Relaxed structures from a DFT study of O on N's site at the prismatic stacking fault on (11-20) in GaN (P63mc)

They can include metastable forms and reference structures, such as a clean host or a free molecule. Learned potentials proposed many of the starting structures, and made any amorphous part.

A guest at one site (Ga120N119O, charge +1), relaxed in r2SCAN:
240
Lattice="10.3685 0 0 0 11.0286 0 -2.5921 0 24.0629" pbc="T T T"
Ga -0.02 0.921 0.731
O 3.222 0.921 0.731
Ga 5.263 0.921 0.731
N 8.398 0.921 0.731
N 0.628 4.598 0.731
Ga 2.576 4.607 0.731
N 5.814 4.598 0.731
Ga 7.769 4.599 0.731
Ga -0.011 6.439 0.731
N 3.223 6.438 0.731
Ga 5.178 6.438 0.731
N 8.406 6.435 0.731
Ga 2.558 10.034 0.731
N 0.635 10.119 0.731
N 5.799 10.112 0.731
Ga 7.771 10.104 0.731
N 0.636 1.835 2.315
N 5.799 1.839 2.322
Ga 7.772 1.843 2.331
Ga -0.014 3.686 2.324
N 3.225 3.673 2.312
Ga 5.182 3.688 2.325
N 8.404 3.676 2.323
Ga 2.582 7.348 2.328
N 0.632 7.357 2.322
N 5.815 7.355 2.323
Ga 7.769 7.351 2.326
Ga -0.014 9.189 2.333
N 3.225 9.205 2.322
Ga 5.182 9.187 2.335
N 8.404 9.193 2.321
Ga 2.558 1.879 2.393
Ga -0.013 0.914 3.925
N 3.226 0.916 3.903
Ga 5.183 0.914 3.928
N 8.405 0.922 3.913
N 0.633 4.593 3.911
Ga 2.584 4.604 3.924
N 5.816 4.594 3.913
Ga 7.771 4.599 3.922
Ga -0.007 6.434 3.92
N 3.227 6.437 3.911
Ga 5.182 6.434 3.921
N 8.409 6.436 3.914
N 0.629 10.109 3.915
Ga 2.577 10.107 3.928
N 5.816 10.109 3.915
Ga 7.771 10.11 3.922
N 0.635 1.835 5.504
Ga 2.586 1.843 5.521
N 5.817 1.835 5.506
Ga 7.772 1.843 5.516
Ga -0.005 3.675 5.513
N 3.226 3.679 5.503
Ga 5.181 3.675 5.514
N 8.411 3.68 5.507
N 0.635 7.349 5.507
N 5.819 7.349 5.508
Ga 2.587 7.355 5.515
Ga 7.773 7.355 5.514
Ga -0.007 9.185 5.517
N 3.227 9.194 5.505
Ga 5.181 9.186 5.516
N 8.41 9.194 5.507
Ga -0.006 0.906 7.1
N 3.229 0.926 7.095
Ga 5.181 0.906 7.101
N 8.412 0.927 7.097
N 0.636 4.586 7.097
Ga 2.586 4.607 7.1
N 5.82 4.587 7.098
Ga 7.771 4.608 7.101
Ga -0.006 6.421 7.1
N 3.229 6.441 7.097
Ga 5.18 6.421 7.1
N 8.413 6.442 7.098
N 0.636 10.101 7.098
Ga 2.586 10.12 7.101
N 5.82 10.101 7.099
Ga 7.771 10.121 7.101
N 0.649 1.833 8.679
N 5.833 1.833 8.68
Ga 2.592 1.857 8.7
Ga 7.777 1.857 8.701
Ga 0 3.657 8.7
N 3.241 3.68 8.679
Ga 5.185 3.657 8.7
N 8.425 3.681 8.68
N 0.649 7.347 8.68
N 5.833 7.347 8.68
Ga 2.592 7.37 8.7
Ga 7.777 7.371 8.7
Ga 0 9.171 8.701
N 3.241 9.195 8.68
Ga 5.185 9.171 8.701
N 8.425 9.195 8.68
Ga 0.008 0.933 10.247
Ga 5.193 0.933 10.247
N 3.251 0.974 10.247
N 8.435 0.975 10.248
N 0.659 4.539 10.248
N 5.843 4.539 10.248
Ga 2.6 4.58 10.247
Ga 7.785 4.58 10.247
Ga 0.008 6.447 10.247
Ga 5.193 6.447 10.247
N 3.251 6.488 10.247
N 8.435 6.489 10.248
N 0.659 10.053 10.248
Ga 2.6 10.094 10.247
N 5.843 10.053 10.248
Ga 7.785 10.094 10.247
Ga 2.601 0.933 12.098
Ga 7.785 0.933 12.099
N 0.659 0.975 12.094
N 5.844 0.975 12.094
N 3.251 4.538 12.093
N 8.436 4.539 12.094
Ga 0.009 4.58 12.099
Ga 5.193 4.58 12.099
Ga 2.601 6.447 12.098
Ga 7.785 6.448 12.099
N 0.659 6.489 12.094
N 5.844 6.489 12.094
Ga 0.009 10.094 12.099
N 3.252 10.053 12.093
Ga 5.193 10.094 12.099
N 8.436 10.053 12.094
Ga 0.002 1.857 13.645
Ga 5.186 1.857 13.645
Ga 2.594 3.657 13.645
Ga 7.779 3.657 13.645
Ga 0.002 7.371 13.645
Ga 5.186 7.371 13.645
Ga 2.594 9.171 13.645
Ga 7.778 9.171 13.645
N 3.242 1.833 13.661
N 8.427 1.833 13.662
N 0.65 3.68 13.662
N 5.835 3.681 13.661
N 3.242 7.347 13.661
N 8.427 7.347 13.662
N 0.65 9.195 13.662
N 5.835 9.195 13.661
N 0.639 0.926 15.245
Ga 2.59 0.907 15.245
N 5.823 0.927 15.244
Ga 7.774 0.907 15.245
Ga -0.003 4.607 15.246
N 3.231 4.587 15.243
Ga 5.182 4.607 15.245
N 8.415 4.587 15.244
N 0.639 6.441 15.244
Ga 2.59 6.421 15.245
N 5.823 6.441 15.243
Ga 7.774 6.421 15.245
Ga -0.003 10.121 15.245
N 3.231 10.101 15.243
Ga 5.182 10.121 15.245
N 8.415 10.101 15.244
Ga -0.001 1.841 16.83
N 3.23 1.835 16.835
Ga 5.184 1.842 16.83
N 8.415 1.835 16.836
N 0.638 3.678 16.836
Ga 2.592 3.673 16.83
N 5.822 3.679 16.835
Ga 7.775 3.673 16.831
N 3.23 7.349 16.834
N 8.414 7.349 16.835
Ga -0.001 7.355 16.83
Ga 5.184 7.355 16.83
N 0.638 9.193 16.835
Ga 2.592 9.187 16.829
N 5.822 9.193 16.835
Ga 7.775 9.187 16.83
N 0.637 0.919 18.431
Ga 2.591 0.917 18.42
N 5.82 0.921 18.429
Ga 7.773 0.917 18.421
N -1.956 4.593 18.429
Ga -0.003 4.597 18.421
N 3.228 4.594 18.428
Ga 5.182 4.598 18.421
N 0.637 6.434 18.429
Ga 2.59 6.432 18.421
N 5.821 6.435 18.428
Ga 7.773 6.431 18.421
N -1.956 10.108 18.428
Ga -0.004 10.109 18.42
N 3.228 10.108 18.427
Ga 5.182 10.111 18.421
N -1.957 1.838 20.023
Ga -0.006 1.841 20.005
N 3.225 1.838 20.021
Ga 5.18 1.841 20.01
N 0.634 3.676 20.024
Ga 2.589 3.677 20.012
N 5.819 3.677 20.02
Ga 7.771 3.677 20.013
N -1.957 7.352 20.02
Ga -0.005 7.353 20.011
N 3.227 7.352 20.019
Ga 5.18 7.353 20.012
N 0.635 9.191 20.021
Ga 2.589 9.188 20.009
N 5.818 9.191 20.02
Ga 7.77 9.188 20.009
N 0.634 0.915 21.623
Ga 2.591 0.915 21.597
N 5.813 0.921 21.613
Ga 7.764 0.916 21.6
N -1.959 4.595 21.615
Ga -0.008 4.603 21.601
N 3.224 4.595 21.612
Ga 5.179 4.598 21.603
N 0.635 6.436 21.614
Ga 2.59 6.435 21.604
N 5.817 6.435 21.612
Ga 7.769 6.435 21.605
N -1.963 10.11 21.611
Ga -0.015 10.106 21.598
N 3.224 10.11 21.61
Ga 5.178 10.109 21.603
Ga -0.034 1.879 23.133
N -1.956 1.835 23.21
N 3.207 1.839 23.204
Ga 5.18 1.842 23.194
N 0.633 3.673 23.214
Ga 2.59 3.688 23.2
N 5.812 3.676 23.203
Ga 7.763 3.686 23.201
Ga -0.01 7.348 23.197
N -1.96 7.357 23.204
N 3.222 7.355 23.203
Ga 5.177 7.35 23.199
N 0.633 9.204 23.204
Ga 2.59 9.188 23.191
N 5.812 9.193 23.205
Ga 7.762 9.19 23.193

A guest at one site (Ga120N119O, charge +1), relaxed in r2SCAN:
240
Lattice="10.3685 0 0 0 11.0286 0 -2.5921 0 24.0629" pbc="T T T"
Ga -0.014 0.918 0.742
N 3.226 0.933 0.731
Ga 5.182 0.916 0.744
N 8.405 0.922 0.73
N 0.636 4.593 0.724
N 5.8 4.596 0.731
Ga 7.772 4.6 0.74
Ga -0.013 6.443 0.733
N 3.225 6.43 0.721
Ga 5.182 6.446 0.734
N 8.405 6.433 0.731
N 0.632 10.114 0.731
Ga 2.583 10.106 0.737
N 5.815 10.112 0.731
Ga 7.77 10.108 0.735
Ga 2.559 4.636 0.802
N 0.629 1.839 2.324
Ga 2.578 1.835 2.337
N 5.817 1.838 2.324
Ga 7.771 1.837 2.331
Ga -0.012 3.673 2.334
N 3.227 3.672 2.312
Ga 5.183 3.672 2.337
N 8.406 3.679 2.322
N 0.634 7.352 2.32
Ga 2.585 7.361 2.333
N 5.816 7.352 2.322
Ga 7.771 7.355 2.331
Ga -0.007 9.192 2.329
N 3.227 9.194 2.32
Ga 5.182 9.192 2.33
N 8.409 9.192 2.323
Ga -0.006 0.916 3.925
N 3.227 0.921 3.913
Ga 5.181 0.916 3.925
N 8.41 0.921 3.915
N 0.635 4.594 3.911
Ga 2.586 4.599 3.929
N 5.818 4.595 3.913
Ga 7.772 4.599 3.924
Ga -0.005 6.434 3.921
N 3.227 6.434 3.91
Ga 5.181 6.434 3.922
N 8.411 6.436 3.914
N 0.635 10.108 3.914
Ga 2.587 10.111 3.923
N 5.819 10.108 3.915
Ga 7.773 10.111 3.922
N 0.637 1.835 5.508
Ga 2.589 1.84 5.515
N 5.821 1.835 5.508
Ga 7.774 1.841 5.514
Ga -0.003 3.672 5.514
N 3.23 3.678 5.504
Ga 5.184 3.672 5.515
N 8.413 3.68 5.507
N 0.637 7.349 5.507
N 5.821 7.349 5.507
Ga 2.59 7.356 5.514
Ga 7.775 7.356 5.514
Ga -0.002 9.187 5.513
N 3.229 9.193 5.507
Ga 5.183 9.187 5.514
N 8.413 9.194 5.508
Ga -0.004 0.907 7.1
N 3.23 0.927 7.098
Ga 5.181 0.907 7.1
N 8.415 0.927 7.099
N 0.638 4.587 7.098
Ga 2.589 4.607 7.099
N 5.823 4.587 7.099
Ga 7.773 4.607 7.1
Ga -0.004 6.421 7.099
N 3.23 6.441 7.097
Ga 5.181 6.422 7.099
N 8.415 6.441 7.099
N 0.638 10.101 7.099
Ga 2.589 10.121 7.099
N 5.822 10.101 7.099
Ga 7.773 10.121 7.099
N 0.65 1.833 8.681
N 5.834 1.833 8.681
Ga 2.594 1.856 8.699
Ga 7.778 1.857 8.699
Ga 0.002 3.657 8.699
N 3.242 3.68 8.68
Ga 5.186 3.657 8.699
N 8.427 3.681 8.681
N 0.65 7.347 8.681
N 5.834 7.347 8.681
Ga 2.594 7.371 8.699
Ga 7.778 7.371 8.699
Ga 0.002 9.171 8.699
N 3.242 9.195 8.68
Ga 5.186 9.171 8.699
N 8.427 9.195 8.681
Ga 0.009 0.933 10.246
Ga 5.194 0.933 10.246
N 3.252 0.974 10.248
N 8.436 0.975 10.249
N 0.66 4.539 10.249
N 5.844 4.539 10.249
Ga 2.602 4.58 10.245
Ga 7.786 4.58 10.246
Ga 0.009 6.448 10.246
Ga 5.194 6.448 10.246
N 3.252 6.489 10.248
N 8.436 6.489 10.249
N 0.66 10.053 10.249
Ga 2.601 10.094 10.246
N 5.844 10.053 10.249
Ga 7.786 10.094 10.246
Ga 2.602 0.933 12.097
Ga 7.786 0.933 12.097
N 0.66 0.974 12.095
N 5.844 0.975 12.094
N 3.252 4.539 12.094
N 8.436 4.539 12.095
Ga 0.009 4.58 12.098
Ga 5.194 4.58 12.097
Ga 2.602 6.448 12.097
Ga 7.786 6.448 12.098
N 0.66 6.489 12.095
N 5.844 6.489 12.094
Ga 0.009 10.094 12.097
N 3.252 10.053 12.094
Ga 5.194 10.094 12.097
N 8.436 10.053 12.095
Ga 0.002 1.856 13.644
Ga 5.186 1.857 13.644
Ga 2.594 3.657 13.644
Ga 7.778 3.657 13.644
Ga 0.002 7.371 13.644
Ga 5.186 7.371 13.644
Ga 2.594 9.171 13.644
Ga 7.778 9.171 13.644
N 3.242 1.833 13.662
N 8.427 1.833 13.662
N 0.65 3.68 13.663
N 5.834 3.681 13.662
N 3.242 7.347 13.662
N 8.427 7.347 13.663
N 0.65 9.195 13.663
N 5.834 9.195 13.662
N 0.638 0.927 15.245
Ga 2.589 0.906 15.243
N 5.822 0.927 15.244
Ga 7.773 0.907 15.243
Ga -0.004 4.607 15.244
N 3.23 4.587 15.244
Ga 5.181 4.607 15.243
N 8.415 4.587 15.246
N 0.638 6.441 15.246
Ga 2.589 6.421 15.244
N 5.822 6.441 15.244
Ga 7.773 6.421 15.245
Ga -0.004 10.121 15.244
N 3.23 10.101 15.244
Ga 5.181 10.121 15.244
N 8.415 10.101 15.245
Ga -0.003 1.84 16.828
N 3.229 1.835 16.835
Ga 5.182 1.841 16.829
N 8.413 1.835 16.836
N 0.637 3.678 16.839
Ga 2.592 3.672 16.828
N 5.821 3.68 16.836
Ga 7.774 3.672 16.829
N 3.229 7.349 16.836
N 8.413 7.349 16.837
Ga -0.002 7.356 16.83
Ga 5.183 7.356 16.829
N 0.637 9.193 16.837
Ga 2.591 9.187 16.829
N 5.821 9.194 16.835
Ga 7.774 9.187 16.83
N 0.635 0.921 18.431
Ga 2.589 0.916 18.418
N 5.818 0.921 18.429
Ga 7.77 0.916 18.418
N -1.957 4.594 18.432
Ga -0.006 4.599 18.414
N 3.226 4.595 18.43
Ga 5.18 4.599 18.419
N 0.635 6.434 18.433
Ga 2.589 6.434 18.421
N 5.819 6.436 18.429
Ga 7.771 6.434 18.422
N -1.957 10.108 18.429
Ga -0.005 10.111 18.42
N 3.227 10.108 18.428
Ga 5.181 10.111 18.421
N -1.963 1.839 20.02
Ga -0.015 1.835 20.006
N 3.225 1.838 20.019
Ga 5.179 1.837 20.012
N 0.635 3.672 20.031
Ga 2.591 3.672 20.006
N 5.814 3.679 20.021
Ga 7.764 3.673 20.009
N -1.958 7.352 20.023
Ga -0.007 7.361 20.01
N 3.224 7.352 20.021
Ga 5.179 7.355 20.012
N 0.635 9.194 20.023
Ga 2.59 9.192 20.013
N 5.817 9.192 20.021
Ga 7.769 9.192 20.014
Ga -0.034 4.636 21.541
N 0.633 0.933 21.612
Ga 2.59 0.916 21.599
N 5.813 0.922 21.613
Ga 7.763 0.918 21.602
N -1.956 4.593 21.619
N 3.208 4.596 21.612
Ga 5.18 4.6 21.603
N 0.633 6.43 21.622
Ga 2.59 6.446 21.609
N 5.813 6.433 21.612
Ga 7.763 6.443 21.61
N -1.96 10.114 21.613
Ga -0.009 10.106 21.606
N 3.223 10.112 21.612
Ga 5.178 10.108 21.608
N -1.957 1.848 23.203
Ga -0.034 1.763 23.203
N 3.207 1.84 23.203
Ga 5.18 1.833 23.203
O 0.631 3.678 23.203
Ga 2.671 3.678 23.203
N 5.806 3.678 23.203
Ga 7.757 3.678 23.203
N -1.964 7.355 23.203
Ga -0.016 7.364 23.203
N 3.223 7.355 23.203
Ga 5.177 7.356 23.203
N 0.631 9.195 23.203
Ga 2.587 9.196 23.203
N 5.814 9.192 23.203
Ga 7.766 9.197 23.203
